Relaxed structures from a DFT study of gaseous Ni(CO)3(NH3); name: amminetricarbonylnickel

They can include metastable forms and fragments. An ion may have rearranged or come apart. Learned potentials proposed many of the starting structures.

The cation of Ni(CO)3(NH3) (3 C, 3 H, 1 N, 1 Ni and 3 O atoms, charge +1, doublet), relaxed in ωB97X-D3(BJ):
11
pbc="F F F"
Ni 0.323 -0.083 0.172
C -0.491 -1.601 1.117
O -0.964 -2.422 1.716
C 0.454 1.712 0.96
O 0.504 2.706 1.475
C 2.211 -0.615 0.242
O 3.288 -0.919 0.239
N -1.129 0.258 -1.275
H -0.864 1.001 -1.917
H -2.029 0.528 -0.884
H -1.302 -0.566 -1.845

The anion of Ni(CO)3(NH3) (3 C, 3 H, 1 N, 1 Ni and 3 O atoms, charge -1, doublet), relaxed in ωB97X-D3(BJ):
11
pbc="F F F"
Ni -0.137 1.218 0.262
C -1.65 1.583 -0.577
O -2.642 1.814 -1.13
C 1.409 1.405 -0.573
O 2.425 1.51 -1.122
C -0.168 0.626 1.927
O -0.184 0.219 3.013
N 0.071 -2.301 -0.609
H -0.324 -1.359 -0.585
H 1.009 -2.169 -0.975
H 0.192 -2.547 0.369
